Relaxed structures from a DFT study of S at the coincidence interface of Cu(111) with O-terminated α-quartz SiO2(0001)

They can include metastable forms and reference structures, such as a clean host or a free molecule. Learned potentials proposed many of the starting structures, and made any amorphous part.

A periodic cell (Cu86O36SSi15), relaxed in r2SCAN with the first 21 atoms held:
138
Lattice="7.585 4.3792 0 -7.585 4.3792 0 0.9284 1.6236 25.1475" pbc="T T T"
Si -5.202 5.273 21.644
Si -0.145 5.273 21.644
Si 4.911 5.273 21.644
O -0.626 3.957 22.442
O 4.431 3.957 22.442
O 1.903 8.336 22.442
O -5.014 6.44 22.781
O 0.042 6.44 22.781
O 5.099 6.44 22.781
Cu -2.304 3.803 23.806
Cu 2.752 3.803 23.806
Cu 0.224 8.182 23.806
Cu 0.218 3.717 24.172
Cu -6.228 5.935 24.248
Cu -3.625 5.899 24.156
Cu -1.172 5.935 24.248
Cu 1.432 5.899 24.156
Cu 3.885 5.936 24.248
Cu 6.489 5.899 24.156
Cu -2.31 8.096 24.172
Cu 2.747 8.097 24.172
Cu -2.05 1.399 1.002
Cu 0.505 1.417 1.02
Cu -3.323 3.561 0.985
Cu 1.735 3.558 0.986
Cu -4.578 5.778 1.009
Cu -2.025 5.796 1.021
Cu 0.478 5.778 1.003
Cu 3.034 5.8 1.018
Cu -0.793 7.939 0.984
Cu -5.831 3.571 1.072
Cu -0.773 3.571 1.069
Cu 4.281 3.57 1.072
Cu -2.059 2.854 3.076
Cu 0.491 2.852 3.103
Cu 2.999 2.853 3.09
Cu -5.837 5.048 3.081
Cu -3.311 5.038 3.078
Cu -0.78 5.046 3.075
Cu 1.746 5.037 3.063
Cu 4.276 5.05 3.074
Cu 6.802 5.04 3.069
Cu -2.036 7.234 3.098
Cu 0.47 7.231 3.083
Cu 3.017 7.236 3.106
Cu -0.805 2.127 5.126
Cu -2.05 4.313 5.141
Cu 0.476 4.317 5.146
Cu 3.001 4.322 5.139
Cu 5.523 4.319 5.145
Cu -3.315 6.507 5.134
Cu 1.731 6.493 5.128
Cu 0.47 8.693 5.134
Cu 1.745 2.123 5.164
Cu -4.584 4.323 5.16
Cu -0.791 6.498 5.152
Cu 4.269 6.508 5.154
Cu 0.458 1.397 7.161
Cu -3.313 3.597 7.223
Cu -0.792 3.575 7.199
Cu 1.751 3.584 7.221
Cu 4.258 3.584 7.2
Cu -4.571 5.782 7.232
Cu -2.058 5.768 7.201
Cu 0.476 5.765 7.222
Cu 2.994 5.778 7.198
Cu 5.525 5.782 7.222
Cu -0.799 7.96 7.198
Cu 1.729 7.953 7.167
Cu 0.456 2.838 9.226
Cu -2.079 7.217 9.245
Cu 2.983 7.223 9.227
Cu -2.043 2.873 9.332
Cu 3.047 2.89 9.318
Cu -0.801 5.016 9.259
Cu 1.762 5.04 9.325
Cu 4.241 5.048 9.256
Cu -3.264 5.063 9.315
Cu 6.737 5.056 9.286
Cu 0.453 7.168 9.298
S -6.16 4.852 9.718
Cu 1.741 2.138 11.241
Cu -4.559 4.304 11.247
Cu 0.422 4.304 11.22
Cu 5.476 4.314 11.226
Cu -0.825 6.447 11.236
Cu 4.232 6.457 11.221
Cu -0.846 2.134 11.486
Cu -2.096 4.285 11.469
Cu 2.967 4.279 11.463
Cu -3.316 6.509 11.471
Cu 1.719 6.451 11.485
Cu 0.42 8.637 11.644
Cu 1.079 3.219 13.326
Cu -1.509 7.592 13.329
Cu 3.628 7.593 13.33
O -0.469 2.265 13.478
O -2.387 4.117 13.493
O 2.632 4.151 13.474
O -3.061 6.649 13.498
O 2.045 6.695 13.486
O 0.074 8.471 13.545
Si -2.66 5.396 14.441
Si 2.394 5.427 14.432
Si 7.453 5.409 14.464
O 1.244 1.401 15.239
O -1.306 5.81 15.242
O 3.755 5.806 15.238
O -3.824 5.029 15.507
O 1.217 5.075 15.488
O 6.282 5.097 15.53
Si -5.204 5.31 16.292
Si -0.164 5.329 16.283
Si 4.886 5.341 16.299
O -0.613 3.934 16.957
O 4.444 3.946 16.97
O 1.921 8.306 16.976
O -5.012 6.491 17.368
O 0.03 6.493 17.377
O 5.066 6.512 17.386
Si -1.56 3.238 18.074
Si 3.498 3.232 18.076
Si 0.967 7.606 18.082
O 2.538 4.349 18.73
O -2.504 4.366 18.73
O 0.014 8.731 18.732
O -0.614 2.517 19.161
O -3.143 6.904 19.173
O 1.907 6.891 19.177
Si -2.664 5.519 19.859
Si 2.389 5.506 19.858
Si 7.447 5.513 19.855
O -6.287 5.76 20.543
O -1.229 5.767 20.547
O 3.825 5.756 20.543
O -3.769 5.03 20.923
O 1.287 5.021 20.927
O 6.343 5.032 20.923

A periodic cell (Cu86O36SSi15), relaxed in r2SCAN with the first 21 atoms held:
138
Lattice="7.585 4.3792 0 -7.585 4.3792 0 0.9284 1.6236 25.1475" pbc="T T T"
Si -5.202 5.273 21.644
Si -0.145 5.273 21.644
Si 4.911 5.273 21.644
O -0.626 3.957 22.442
O 4.431 3.957 22.442
O 1.903 8.336 22.442
O -5.014 6.44 22.781
O 0.042 6.44 22.781
O 5.099 6.44 22.781
Cu -2.304 3.803 23.806
Cu 2.752 3.803 23.806
Cu 0.224 8.182 23.806
Cu 0.218 3.717 24.172
Cu -6.228 5.935 24.248
Cu -3.625 5.899 24.156
Cu -1.172 5.935 24.248
Cu 1.432 5.899 24.156
Cu 3.885 5.936 24.248
Cu 6.489 5.899 24.156
Cu -2.31 8.096 24.172
Cu 2.747 8.097 24.172
Cu -2.045 1.407 1.009
Cu 0.512 1.424 1.02
Cu -3.317 3.567 0.991
Cu 1.741 3.567 0.99
Cu -4.574 5.786 1.008
Cu -2.015 5.804 1.021
Cu 0.485 5.784 1.01
Cu 3.04 5.802 1.022
Cu -0.788 7.947 0.992
Cu -5.826 3.579 1.074
Cu -0.771 3.579 1.074
Cu 4.289 3.58 1.075
Cu -2.046 2.866 3.091
Cu 0.5 2.867 3.106
Cu 3.013 2.865 3.088
Cu -5.827 5.059 3.089
Cu -3.299 5.055 3.074
Cu -0.768 5.061 3.09
Cu 1.758 5.052 3.078
Cu 4.288 5.061 3.09
Cu 6.813 5.054 3.075
Cu -2.026 7.246 3.111
Cu 0.483 7.244 3.089
Cu 3.029 7.245 3.106
Cu -0.775 2.141 5.148
Cu -2.036 4.334 5.149
Cu 3.025 4.329 5.149
Cu 1.754 6.517 5.146
Cu 0.489 8.708 5.147
Cu 1.762 2.141 5.159
Cu -4.561 4.333 5.154
Cu 0.496 4.334 5.159
Cu 5.555 4.335 5.162
Cu -3.3 6.519 5.153
Cu -0.765 6.52 5.17
Cu 4.29 6.52 5.165
Cu 0.491 1.413 7.196
Cu -3.293 3.609 7.228
Cu -0.775 3.611 7.21
Cu 1.766 3.608 7.227
Cu 4.29 3.604 7.214
Cu -4.559 5.795 7.232
Cu -2.032 5.796 7.215
Cu 0.497 5.791 7.241
Cu 3.023 5.789 7.205
Cu 5.552 5.8 7.238
Cu -0.767 7.986 7.247
Cu 1.752 7.98 7.198
Cu 0.481 2.874 9.234
Cu -5.851 5.05 9.245
Cu 3.008 7.249 9.236
Cu -2.013 2.896 9.316
Cu 3.047 2.889 9.309
Cu 4.275 5.046 9.282
Cu -3.276 5.082 9.311
Cu -0.799 5.074 9.297
Cu 1.784 5.08 9.314
Cu 6.817 5.084 9.314
Cu -2.048 7.248 9.294
Cu 0.505 7.248 9.321
Cu 1.736 2.119 11.202
Cu -4.589 4.336 11.214
Cu 0.466 4.343 11.215
Cu 4.27 6.504 11.21
Cu 5.5 4.376 11.302
Cu -0.765 6.479 11.323
Cu -0.766 2.16 11.416
Cu 2.983 4.32 11.441
Cu -3.356 6.497 11.429
Cu 1.77 6.536 11.426
Cu 0.527 8.732 11.367
Cu -2.06 4.304 11.462
S -1.311 7.706 13.082
Cu 1.082 3.229 13.297
O -3.333 6.501 13.349
Cu 3.658 7.59 13.304
O -0.47 2.28 13.424
O 2.605 4.197 13.424
O 2.056 6.735 13.433
O -2.347 4.098 13.454
O 0.164 8.536 13.5
Si -2.756 5.398 14.354
Si 2.333 5.46 14.394
Si 7.429 5.469 14.457
O 1.198 1.441 15.257
O -1.482 5.826 15.272
O 3.66 5.798 15.269
O -3.909 4.92 15.414
O 1.077 5.124 15.359
O 6.229 5.135 15.464
Si -0.275 5.346 16.224
Si -5.228 5.277 16.259
Si 4.844 5.339 16.271
O -0.643 3.929 16.914
O 1.861 8.29 16.947
O 4.45 3.938 16.956
O -4.965 6.445 17.335
O -0.022 6.479 17.343
O 5.048 6.501 17.366
Si -1.563 3.218 18.044
Si 3.517 3.2 18.055
Si 0.933 7.567 18.058
O -2.495 4.332 18.743
O 2.545 4.294 18.735
O 0.005 8.683 18.756
O -0.597 2.484 19.109
O 1.897 6.835 19.123
O -3.12 6.879 19.153
Si 2.388 5.471 19.841
Si 7.449 5.497 19.843
Si -2.658 5.499 19.854
O 3.817 5.741 20.54
O -6.289 5.753 20.541
O -1.23 5.762 20.55
O -3.769 5.03 20.923
O 1.285 5.014 20.924
O 6.344 5.046 20.924

A slab (Cu86O36SSi15), relaxed in r2SCAN with the first 21 atoms held:
138
Lattice="7.585 4.3792 0 -7.585 4.3792 0 0 0 38.24" pbc="T T F"
Si -5.202 5.273 15.037
Si -0.145 5.273 15.037
Si 4.911 5.273 15.037
O -5.682 3.957 15.834
O -0.626 3.957 15.834
O 4.431 3.957 15.834
O -2.486 2.061 16.173
O 2.571 2.061 16.173
O 0.042 6.44 16.173
Cu -2.304 3.803 17.198
Cu 2.752 3.803 17.198
Cu 0.224 8.182 17.198
Cu -1.096 1.52 17.548
Cu -3.625 5.899 17.548
Cu 1.432 5.899 17.548
Cu 1.357 1.556 17.64
Cu -4.838 3.718 17.564
Cu 0.218 3.717 17.564
Cu 5.275 3.717 17.564
Cu -1.172 5.935 17.64
Cu 3.885 5.936 17.64
O -0.529 1.848 6.503
O -3.054 6.22 6.5
O 1.999 6.224 6.502
O -0.755 3.026 7.582
O 4.295 3.022 7.573
O 1.771 7.402 7.58
Si -0.22 1.567 8.067
Si -2.749 5.947 8.066
Si 2.307 5.944 8.066
O 1.272 1.397 8.596
O -1.257 5.787 8.6
O 3.799 5.775 8.597
O -3.753 5.07 8.973
O 1.302 5.068 8.972
O 6.36 5.07 8.973
Si -5.201 5.304 9.663
Si -0.146 5.305 9.663
Si 4.911 5.304 9.663
O -5.659 3.916 10.357
O -0.607 3.917 10.354
O 4.454 3.915 10.356
O -2.517 2.097 10.772
O 2.54 2.098 10.771
O 0.015 6.475 10.774
Si -1.57 3.214 11.453
Si 3.488 3.214 11.453
Si 0.961 7.594 11.454
O -2.508 4.338 12.133
O 2.55 4.339 12.131
O 0.021 8.718 12.131
O -0.623 2.503 12.555
O -3.152 6.881 12.556
O 1.905 6.883 12.558
Si -0.14 1.124 13.242
Si -2.668 5.503 13.243
Si 2.389 5.503 13.243
O -1.239 5.76 13.949
O 3.817 5.76 13.95
O 1.289 1.38 13.95
O -3.767 5.027 14.327
O 1.29 5.026 14.327
O 6.345 5.027 14.326
Cu 0.139 0.808 19.531
Cu -2.388 5.188 19.53
Cu 2.667 5.185 19.529
Cu 1.414 7.404 19.549
Cu -3.615 3.042 19.563
Cu -1.116 3.025 19.551
Cu 1.439 3.043 19.562
Cu 3.943 3.024 19.551
Cu -4.895 5.198 19.614
Cu 0.162 5.198 19.614
Cu 5.216 5.199 19.615
Cu -1.088 7.424 19.562
Cu -2.368 2.295 21.633
Cu 0.155 2.29 21.622
Cu 2.686 2.294 21.625
Cu -6.173 4.48 21.623
Cu -3.623 4.482 21.646
Cu -1.115 4.482 21.628
Cu 3.939 4.478 21.629
Cu -2.368 6.671 21.619
Cu 0.159 6.677 21.624
Cu 2.689 6.664 21.615
Cu 1.428 4.479 21.651
Cu 6.483 4.485 21.652
Cu -1.106 1.568 23.717
Cu 1.423 1.559 23.686
Cu -4.89 3.748 23.678
Cu 2.691 3.74 23.703
Cu -2.353 3.751 23.705
Cu 0.157 3.752 23.7
Cu 5.214 3.754 23.7
Cu -3.625 5.946 23.69
Cu -1.093 5.948 23.692
Cu 1.429 5.942 23.689
Cu 3.961 5.933 23.694
Cu 0.166 8.136 23.696
Cu -3.611 3.013 25.738
Cu -4.894 5.212 25.736
Cu -2.342 5.223 25.741
Cu 2.696 5.192 25.742
Cu 1.43 7.405 25.74
Cu 0.159 0.838 25.773
Cu -1.096 3.023 25.808
Cu 1.418 3.006 25.758
Cu 3.955 3.018 25.775
Cu 0.169 5.219 25.772
Cu 5.224 5.212 25.804
Cu -1.09 7.42 25.756
Cu -3.591 4.5 27.74
Cu 2.702 6.639 27.742
Cu 2.677 2.277 27.843
Cu 1.429 4.448 27.788
Cu -6.158 4.49 27.812
Cu -2.329 6.697 27.787
Cu 0.176 6.702 27.843
Cu -2.373 2.304 27.899
Cu 0.18 2.274 27.885
Cu -1.094 4.49 27.85
Cu 3.961 4.481 27.85
Cu 6.516 4.488 27.882
Cu -4.799 3.705 29.647
Cu 1.424 5.849 29.78
Cu -3.543 6.004 29.777
Cu -1.123 1.583 29.912
Cu 0.161 3.736 29.873
Cu 2.702 3.742 29.89
Cu 5.239 3.772 29.871
Cu -1.081 5.948 29.89
Cu 1.471 1.552 30.03
Cu -2.364 3.797 29.995
Cu 3.924 5.928 29.996
Cu 0.202 8.11 30.026
Cu -4.211 4.796 31.66
Cu 2.151 7.029 31.662
S -6.419 4.636 31.99

A slab (Cu87O36SSi15), relaxed in r2SCAN with the first 21 atoms held:
139
Lattice="7.585 4.3792 0 -7.585 4.3792 0 0 0 38.24" pbc="T T F"
Si -5.202 5.273 15.037
Si -0.145 5.273 15.037
Si 4.911 5.273 15.037
O -5.682 3.957 15.834
O -0.626 3.957 15.834
O 4.431 3.957 15.834
O -2.486 2.061 16.173
O 2.571 2.061 16.173
O 0.042 6.44 16.173
Cu -2.304 3.803 17.198
Cu 2.752 3.803 17.198
Cu 0.224 8.182 17.198
Cu -1.096 1.52 17.548
Cu -3.625 5.899 17.548
Cu 1.432 5.899 17.548
Cu 1.357 1.556 17.64
Cu -4.838 3.718 17.564
Cu 0.218 3.717 17.564
Cu 5.275 3.717 17.564
Cu -1.172 5.935 17.64
Cu 3.885 5.936 17.64
O -0.529 1.844 6.507
O -3.055 6.224 6.508
O 2 6.223 6.507
O -0.757 3.023 7.584
O 4.301 3.023 7.585
O 1.77 7.402 7.584
Si -0.22 1.567 8.071
Si -2.747 5.945 8.072
Si 2.309 5.945 8.071
O 1.273 1.4 8.601
O -1.255 5.778 8.603
O 3.802 5.779 8.601
O -3.752 5.069 8.978
O 1.305 5.069 8.979
O 6.361 5.069 8.979
Si -5.201 5.304 9.667
Si -0.144 5.303 9.668
Si 4.912 5.304 9.667
O -5.661 3.916 10.358
O -0.602 3.914 10.359
O 4.453 3.916 10.358
O -2.517 2.097 10.777
O 2.541 2.096 10.777
O 0.012 6.475 10.778
Si -1.569 3.215 11.457
Si 3.487 3.215 11.456
Si 0.959 7.594 11.456
O -2.508 4.341 12.131
O 2.548 4.34 12.131
O 0.02 8.719 12.132
O -0.625 2.505 12.561
O -3.153 6.884 12.56
O 1.904 6.884 12.56
Si -0.14 1.125 13.244
Si -2.668 5.505 13.244
Si 2.389 5.504 13.244
O 1.289 1.38 13.95
O -1.238 5.76 13.949
O 3.818 5.76 13.949
O -3.767 5.026 14.327
O 1.29 5.026 14.328
O 6.346 5.025 14.328
Cu 0.138 0.809 19.53
Cu -1.119 3.027 19.549
Cu 3.939 3.026 19.55
Cu -2.391 5.188 19.53
Cu 2.665 5.189 19.53
Cu 1.409 7.406 19.549
Cu -3.618 3.045 19.562
Cu 1.437 3.044 19.562
Cu -4.899 5.201 19.614
Cu 0.158 5.2 19.614
Cu 5.213 5.2 19.614
Cu -1.09 7.424 19.562
Cu -2.375 2.298 21.63
Cu 0.152 2.292 21.617
Cu 2.681 2.299 21.629
Cu -6.179 4.483 21.626
Cu -3.633 4.485 21.646
Cu -1.122 4.483 21.629
Cu 1.424 4.484 21.648
Cu 3.934 4.482 21.629
Cu 6.48 4.486 21.648
Cu -2.375 6.671 21.616
Cu 0.152 6.677 21.629
Cu 2.681 6.671 21.614
Cu -1.111 1.57 23.7
Cu 1.417 1.566 23.69
Cu -4.903 3.755 23.687
Cu -2.371 3.757 23.701
Cu 0.152 3.755 23.689
Cu 2.685 3.753 23.707
Cu 5.209 3.755 23.689
Cu -3.635 5.948 23.694
Cu -1.108 5.946 23.696
Cu 1.421 5.948 23.694
Cu 3.946 5.944 23.691
Cu 0.157 8.135 23.701
Cu 0.152 0.841 25.764
Cu -3.635 3.025 25.753
Cu -1.11 3.031 25.764
Cu 1.416 3.023 25.758
Cu 3.951 3.024 25.764
Cu -4.901 5.22 25.753
Cu -2.368 5.22 25.764
Cu 0.16 5.217 25.761
Cu 2.684 5.214 25.765
Cu 5.207 5.217 25.761
Cu -1.107 7.41 25.759
Cu 1.418 7.405 25.758
Cu -2.362 2.296 27.836
Cu 0.155 2.306 27.822
Cu 2.687 2.31 27.832
Cu -6.163 4.492 27.806
Cu -3.632 4.49 27.805
Cu -1.099 4.492 27.823
Cu 1.423 4.483 27.822
Cu 3.954 4.483 27.823
Cu 6.475 4.492 27.822
Cu -2.362 6.684 27.822
Cu 0.152 6.675 27.835
Cu 2.689 6.678 27.808
Cu -4.899 3.763 29.824
Cu -1.075 1.554 29.908
Cu 1.418 1.603 29.868
Cu -2.343 3.749 29.873
Cu 0.158 3.761 29.869
Cu 2.687 3.796 29.91
Cu 5.215 3.761 29.87
Cu -1.137 5.932 29.91
Cu 1.4 5.933 29.87
Cu 3.974 5.931 29.873
Cu -3.63 5.983 29.865
Cu 0.131 8.129 29.871
Cu -6.21 4.528 31.79
Cu -3.588 4.531 31.789
Cu 2.686 6.638 31.789
S -4.899 3.772 33.362

A slab (Cu86O36SSi15), relaxed in r2SCAN with the first 21 atoms held:
138
Lattice="7.585 4.3792 0 -7.585 4.3792 0 0 0 38.24" pbc="T T F"
Si -5.202 5.273 15.037
Si -0.145 5.273 15.037
Si 4.911 5.273 15.037
O -5.682 3.957 15.834
O -0.626 3.957 15.834
O 4.431 3.957 15.834
O -2.486 2.061 16.173
O 2.571 2.061 16.173
O 0.042 6.44 16.173
Cu -2.304 3.803 17.198
Cu 2.752 3.803 17.198
Cu 0.224 8.182 17.198
Cu -1.096 1.52 17.548
Cu -3.625 5.899 17.548
Cu 1.432 5.899 17.548
Cu 1.357 1.556 17.64
Cu -4.838 3.718 17.564
Cu 0.218 3.717 17.564
Cu 5.275 3.717 17.564
Cu -1.172 5.935 17.64
Cu 3.885 5.936 17.64
O -0.528 1.847 6.503
O -3.057 6.226 6.502
O 2 6.226 6.503
O -0.757 3.025 7.579
O 4.299 3.025 7.58
O 1.769 7.404 7.579
Si -0.221 1.569 8.067
Si -2.749 5.947 8.066
Si 2.307 5.948 8.067
O 1.271 1.402 8.599
O -1.257 5.778 8.598
O 3.799 5.782 8.599
O -3.754 5.07 8.972
O 1.303 5.071 8.973
O 6.359 5.071 8.973
Si -5.202 5.305 9.663
Si -0.146 5.305 9.663
Si 4.911 5.306 9.663
O -5.661 3.916 10.355
O -0.604 3.916 10.356
O 4.452 3.917 10.355
O -2.516 2.097 10.774
O 2.541 2.097 10.774
O 0.011 6.477 10.773
Si -1.569 3.215 11.454
Si 3.488 3.215 11.454
Si 0.959 7.594 11.453
O -2.507 4.34 12.131
O 2.549 4.339 12.132
O 0.021 8.718 12.132
O -0.624 2.504 12.557
O -3.151 6.883 12.557
O 1.904 6.882 12.556
Si -0.14 1.124 13.243
Si -2.667 5.504 13.243
Si 2.389 5.504 13.243
O -1.239 5.76 13.95
O 3.817 5.761 13.95
O 1.289 1.38 13.95
O -3.767 5.027 14.327
O 1.29 5.027 14.327
O 6.346 5.026 14.327
Cu 0.138 0.812 19.532
Cu -1.119 3.032 19.549
Cu -2.391 5.191 19.532
Cu 2.665 5.189 19.53
Cu -3.619 3.047 19.563
Cu 1.437 3.048 19.561
Cu 3.94 3.028 19.551
Cu -4.898 5.203 19.613
Cu 0.158 5.202 19.616
Cu 5.214 5.201 19.615
Cu -1.09 7.429 19.561
Cu 1.409 7.409 19.55
Cu -2.375 2.303 21.627
Cu 0.151 2.299 21.617
Cu 2.682 2.306 21.626
Cu -6.176 4.49 21.627
Cu -3.633 4.49 21.646
Cu -1.121 4.49 21.632
Cu 3.934 4.486 21.631
Cu 6.481 4.493 21.65
Cu -2.371 6.677 21.619
Cu 0.152 6.682 21.627
Cu 2.68 6.674 21.615
Cu 1.424 4.488 21.652
Cu -1.109 1.582 23.703
Cu 1.42 1.583 23.689
Cu -4.901 3.763 23.684
Cu -2.369 3.762 23.696
Cu 0.154 3.768 23.697
Cu 2.687 3.764 23.709
Cu 5.215 3.765 23.692
Cu -3.63 5.96 23.691
Cu -1.098 5.955 23.705
Cu 1.42 5.957 23.701
Cu 3.948 5.952 23.69
Cu 0.164 8.145 23.695
Cu -4.901 5.232 25.735
Cu 0.154 0.853 25.759
Cu -3.634 3.043 25.75
Cu -1.114 3.044 25.771
Cu 1.416 3.046 25.766
Cu 3.957 3.039 25.757
Cu -2.361 5.227 25.758
Cu 0.166 5.226 25.794
Cu 2.684 5.234 25.769
Cu 5.211 5.234 25.763
Cu -1.092 7.422 25.758
Cu 1.421 7.421 25.761
Cu -2.384 2.316 27.841
Cu 0.148 2.315 27.818
Cu 2.688 2.31 27.788
Cu -6.168 4.523 27.809
Cu -3.632 4.52 27.798
Cu -1.099 4.495 27.846
Cu 3.956 4.494 27.802
Cu 6.47 4.507 27.819
Cu -2.352 6.695 27.799
Cu 2.687 6.711 27.813
Cu 1.45 4.499 27.859
Cu 0.172 6.687 27.851
Cu -4.896 3.811 29.813
Cu -3.626 6.033 29.827
Cu -1.1 1.584 29.884
Cu 1.413 1.639 29.9
Cu -2.361 3.757 29.924
Cu 0.121 3.791 29.904
Cu 5.237 3.783 29.855
Cu 3.961 5.921 29.869
Cu -1.143 5.962 29.898
Cu 0.124 8.159 29.883
Cu 1.392 5.996 29.957
S 2.512 3.848 30.156
Cu -6.13 4.466 31.763
Cu -3.685 4.648 31.754
Cu 2.842 6.873 31.782

A slab (Cu86O36SSi15), relaxed in r2SCAN with the first 21 atoms held:
138
Lattice="7.585 4.3792 0 -7.585 4.3792 0 0 0 38.24" pbc="T T F"
Si -5.202 5.273 15.037
Si -0.145 5.273 15.037
Si 4.911 5.273 15.037
O -5.682 3.957 15.834
O -0.626 3.957 15.834
O 4.431 3.957 15.834
O -2.486 2.061 16.173
O 2.571 2.061 16.173
O 0.042 6.44 16.173
Cu -2.304 3.803 17.198
Cu 2.752 3.803 17.198
Cu 0.224 8.182 17.198
Cu -1.096 1.52 17.548
Cu -3.625 5.899 17.548
Cu 1.432 5.899 17.548
Cu 1.357 1.556 17.64
Cu -4.838 3.718 17.564
Cu 0.218 3.717 17.564
Cu 5.275 3.717 17.564
Cu -1.172 5.935 17.64
Cu 3.885 5.936 17.64
O -0.528 1.846 6.502
O -3.056 6.225 6.502
O 2 6.225 6.502
O -0.758 3.024 7.579
O 4.299 3.024 7.579
O 1.77 7.403 7.579
Si -0.221 1.568 8.067
Si -2.749 5.947 8.066
Si 2.307 5.947 8.067
O 1.271 1.401 8.598
O -1.257 5.78 8.598
O 3.799 5.78 8.598
O -3.754 5.07 8.973
O 1.302 5.07 8.973
O 6.359 5.07 8.973
Si -5.202 5.305 9.663
Si -0.146 5.305 9.663
Si 4.911 5.305 9.663
O -5.661 3.916 10.355
O -0.604 3.916 10.356
O 4.452 3.916 10.355
O -2.516 2.097 10.773
O 2.541 2.097 10.773
O 0.012 6.477 10.773
Si -1.569 3.215 11.454
Si 3.488 3.215 11.454
Si 0.959 7.594 11.454
O -2.507 4.339 12.132
O 2.549 4.339 12.132
O 0.021 8.718 12.132
O -0.623 2.503 12.557
O -3.152 6.883 12.557
O 1.905 6.882 12.556
Si -0.14 1.124 13.243
Si -2.668 5.504 13.243
Si 2.389 5.503 13.243
O -1.239 5.76 13.95
O 3.817 5.76 13.949
O 1.289 1.381 13.95
O -3.767 5.027 14.327
O 1.29 5.026 14.327
O 6.346 5.026 14.327
Cu 0.137 0.811 19.531
Cu 3.94 3.029 19.548
Cu -2.39 5.191 19.532
Cu 2.666 5.189 19.532
Cu 1.411 7.407 19.548
Cu -3.618 3.047 19.562
Cu -1.116 3.03 19.553
Cu 1.437 3.047 19.563
Cu -4.898 5.201 19.612
Cu 0.159 5.201 19.615
Cu 5.215 5.2 19.614
Cu -1.089 7.429 19.559
Cu -2.374 2.302 21.625
Cu 0.153 2.295 21.622
Cu 2.683 2.301 21.623
Cu -6.178 4.487 21.623
Cu -3.629 4.489 21.648
Cu -1.119 4.489 21.631
Cu 3.937 4.485 21.63
Cu -2.371 6.677 21.617
Cu 0.155 6.682 21.624
Cu 2.682 6.672 21.614
Cu 1.424 4.487 21.653
Cu 6.48 4.491 21.654
Cu -1.113 1.58 23.704
Cu 1.424 1.571 23.689
Cu -4.901 3.758 23.679
Cu -2.363 3.76 23.699
Cu 0.152 3.761 23.698
Cu 2.689 3.752 23.705
Cu 5.212 3.763 23.7
Cu 3.949 5.946 23.692
Cu -3.63 5.957 23.692
Cu -1.1 5.957 23.698
Cu 1.42 5.952 23.695
Cu 0.161 8.139 23.698
Cu 0.152 0.853 25.747
Cu -3.626 3.033 25.736
Cu -4.889 5.221 25.748
Cu -1.108 3.039 25.788
Cu 1.416 3.027 25.759
Cu 3.956 3.031 25.774
Cu -2.358 5.225 25.751
Cu 0.158 5.222 25.775
Cu 2.683 5.21 25.758
Cu 5.213 5.228 25.778
Cu -1.097 7.427 25.775
Cu 1.423 7.412 25.752
Cu 2.678 2.308 27.812
Cu -6.178 4.514 27.777
Cu -3.595 4.491 27.807
Cu 1.418 4.481 27.847
Cu 3.96 4.492 27.826
Cu -2.352 6.677 27.809
Cu 0.177 6.682 27.831
Cu 2.706 6.677 27.767
Cu -2.367 2.322 27.868
Cu 0.157 2.31 27.851
Cu -1.106 4.487 27.866
Cu 6.489 4.52 27.859
Cu -4.924 3.766 29.715
Cu -3.614 6.005 29.834
Cu 1.443 1.581 29.893
Cu 5.23 3.745 29.857
Cu 0.226 3.807 29.934
Cu 2.722 3.761 29.898
Cu 1.442 5.949 29.867
Cu 3.944 5.915 29.875
Cu -1.097 5.975 29.868
Cu 0.183 8.123 29.89
Cu -1.103 1.506 29.951
Cu -2.464 3.813 30.061
S -1.024 3.014 31.564
Cu -4.744 5.003 31.677
Cu 2.688 6.931 31.693
